Relaxed crystal structures

FeRuAl2 (P4/mmm), relaxed in r2SCAN:
{"group": "P4/mmm", "cell": {"a": 3.051, "c": 5.615}, "sites": [["Fe", "1a", 0, 0, 0], ["Ru", "1b", 0, 0, 0.5], ["Al", "2h", 0.5, 0.5, 0.2524]]}

TiMnRuAl (F-43m), relaxed in r2SCAN:
{"group": "F-43m", "cell": {"a": 6.07}, "sites": [["Al", "4a", 0, 0, 0], ["Ti", "4b", 0.5, 0.5, 0.5], ["Mn", "4c", 0.25, 0.25, 0.25], ["Ru", "4d", 0.75, 0.75, 0.75]]}

TiCrRuSi (F-43m), relaxed in r2SCAN:
{"group": "F-43m", "cell": {"a": 5.95}, "sites": [["Si", "4a", 0, 0, 0], ["Ti", "4b", 0.5, 0.5, 0.5], ["Cr", "4c", 0.25, 0.25, 0.25], ["Ru", "4d", 0.75, 0.75, 0.75]]}

MnRu3Ge6 (Pcc2), relaxed in r2SCAN:
{"group": "Pcc2", "cell": {"a": 5.689, "b": 5.722, "c": 9.402}, "sites": [["Mn", "2a", 0, 0, 0], ["Ru", "2b", 0, 0.5, 0.1133], ["Ru", "2c", 0.5, 0, 0.3712], ["Ru", "2d", 0.5, 0.5, 0.2394], ["Ge", "4e", 0.1878, 0.3381, 0.3833], ["Ge", "4e", 0.1929, 0.1606, 0.723], ["Ge", "4e", 0.3511, 0.2468, 0.0573]]}

MnRu3Ge6 (P-4c2), no spin, relaxed in r2SCAN:
{"group": "P-4c2", "cell": {"a": 5.709, "c": 9.173}, "sites": [["Mn", "2c", 0, 0, 0], ["Ru", "2b", 0.5, 0.5, 0.25], ["Ru", "4i", 0, 0.5, 0.1247], ["Ge", "4e", 0.1681, 0.1681, 0.25], ["Ge", "8j", 0.2133, 0.3389, 0.9144]]}

MgFeRuSi (F-43m), relaxed in r2SCAN:
{"group": "F-43m", "cell": {"a": 5.903}, "sites": [["Si", "4a", 0, 0, 0], ["Mg", "4b", 0.5, 0.5, 0.5], ["Fe", "4c", 0.25, 0.25, 0.25], ["Ru", "4d", 0.75, 0.75, 0.75]]}

MnRu3Si6 (P-4c2), relaxed in r2SCAN:
{"group": "P-4c2", "cell": {"a": 5.522, "c": 8.882}, "sites": [["Mn", "2c", 0, 0, 0], ["Ru", "2b", 0.5, 0.5, 0.25], ["Ru", "4i", 0, 0.5, 0.1246], ["Si", "4e", 0.1657, 0.1657, 0.25], ["Si", "8j", 0.1982, 0.3539, 0.9035]]}

KCaRu4P4 (P4/mmm), relaxed in r2SCAN:
{"group": "P4/mmm", "cell": {"a": 4.051, "c": 11.026}, "sites": [["Ca", "1a", 0, 0, 0], ["K", "1d", 0.5, 0.5, 0.5], ["Ru", "4i", 0, 0.5, 0.2142], ["P", "2h", 0.5, 0.5, 0.1133], ["P", "2g", 0, 0, 0.3153]]}

KCaFeRu3P4 (Pmm2), relaxed in r2SCAN:
{"group": "Pmm2", "cell": {"a": 4.004, "b": 3.988, "c": 11.157}, "sites": [["Ca", "1a", 0, 0, 0], ["K", "1d", 0.5, 0.5, 0.4973], ["Fe", "1b", 0, 0.5, 0.2137], ["Ru", "1c", 0.5, 0, 0.2129], ["Ru", "1b", 0, 0.5, 0.783], ["Ru", "1c", 0.5, 0, 0.7836], ["P", "1d", 0.5, 0.5, 0.1114], ["P", "1d", 0.5, 0.5, 0.8851], ["P", "1a", 0, 0, 0.3127], ["P", "1a", 0, 0, 0.6807]]}

KBaFeRu3As4 (Pmm2), relaxed in r2SCAN:
{"group": "Pmm2", "cell": {"a": 4.043, "b": 4.029, "c": 13.134}, "sites": [["Ba", "1a", 0, 0, 0], ["K", "1d", 0.5, 0.5, 0.4995], ["Fe", "1b", 0, 0.5, 0.2461], ["Ru", "1c", 0.5, 0, 0.246], ["Ru", "1b", 0, 0.5, 0.7534], ["Ru", "1c", 0.5, 0, 0.7528], ["As", "1d", 0.5, 0.5, 0.1433], ["As", "1d", 0.5, 0.5, 0.8533], ["As", "1a", 0, 0, 0.3484], ["As", "1a", 0, 0, 0.6519]]}

K2Ba2Fe3Ru5As4P4 (Cmm2), relaxed in PBEsol:
{"group": "Cmm2", "cell": {"a": 7.94, "b": 7.939, "c": 12.344}, "sites": [["Ba", "4e", 0, 0.2481, 0], ["K", "4d", 0.2478, 0, 0.5066], ["Ru", "2a", 0, 0, 0.2497], ["Fe", "2b", 0, 0.5, 0.2498], ["Fe", "4c", 0.25, 0.25, 0.2497], ["As", "4d", 0.2579, 0, 0.1502], ["As", "4e", 0, 0.2578, 0.3498], ["Ru", "2a", 0, 0, 0.7573], ["Ru", "2b", 0, 0.5, 0.7574], ["Ru", "4c", 0.25, 0.25, 0.7574], ["P", "4e", 0, 0.2502, 0.6642], ["P", "4d", 0.2501, 0, 0.8507]]}

K2Ba2Fe3Ru5As4P4 (P1), relaxed in r2SCAN:
{"group": "P1", "cell": {"a": 5.656, "b": 5.675, "c": 12.913, "alpha": 90.28, "beta": 90.04, "gamma": 90.01}, "sites": [["K", "1a", 0, 0, 0], ["K", "1a", 0.4955, 0.5003, 0.9994], ["Ba", "1a", 0.0005, 0.5059, 0.4799], ["Ba", "1a", 0.4952, 0.007, 0.4808], ["Fe", "1a", 0.2235, 0.7518, 0.7381], ["Fe", "1a", 0.7482, 0.2551, 0.7377], ["Fe", "1a", 0.7739, 0.7523, 0.738], ["Ru", "1a", 0.2433, 0.255, 0.7367], ["Ru", "1a", 0.2483, 0.2531, 0.2451], ["Ru", "1a", 0.2483, 0.7531, 0.2453], ["Ru", "1a", 0.7481, 0.2531, 0.2454], ["Ru", "1a", 0.7482, 0.7531, 0.2453], ["As", "1a", 0.4988, 0.9973, 0.8375], ["As", "1a", 0.4996, 0.5131, 0.6363], ["As", "1a", 0.9926, 0.013, 0.6278], ["As", "1a", 0.9943, 0.4925, 0.8489], ["P", "1a", 0.4983, 0.0021, 0.1572], ["P", "1a", 0.4983, 0.504, 0.3345], ["P", "1a", 0.9985, 0.0041, 0.3341], ["P", "1a", 0.9979, 0.5021, 0.1577]]}

K2Ba2Fe3Ru5As4P4 (Cmm2), no spin, relaxed in r2SCAN:
{"group": "Cmm2", "cell": {"a": 7.997, "b": 8, "c": 12.575}, "sites": [["K", "4e", 0, 0.2518, 0], ["Ba", "4d", 0.2517, 0, 0.4943], ["Fe", "2a", 0, 0, 0.7434], ["Fe", "4c", 0.25, 0.25, 0.7432], ["Ru", "2a", 0, 0, 0.2513], ["Ru", "2b", 0, 0.5, 0.2512], ["Ru", "2b", 0, 0.5, 0.7432], ["Ru", "4c", 0.25, 0.25, 0.2512], ["As", "4d", 0.2426, 0, 0.838], ["As", "4e", 0, 0.2424, 0.6483], ["P", "4d", 0.2499, 0, 0.1608], ["P", "4e", 0, 0.2499, 0.3423]]}

TiMnRuAl (F-43m), relaxed in PBEsol:
{"group": "F-43m", "cell": {"a": 5.973}, "sites": [["Al", "4a", 0, 0, 0], ["Ti", "4b", 0.5, 0.5, 0.5], ["Mn", "4c", 0.25, 0.25, 0.25], ["Ru", "4d", 0.75, 0.75, 0.75]]}
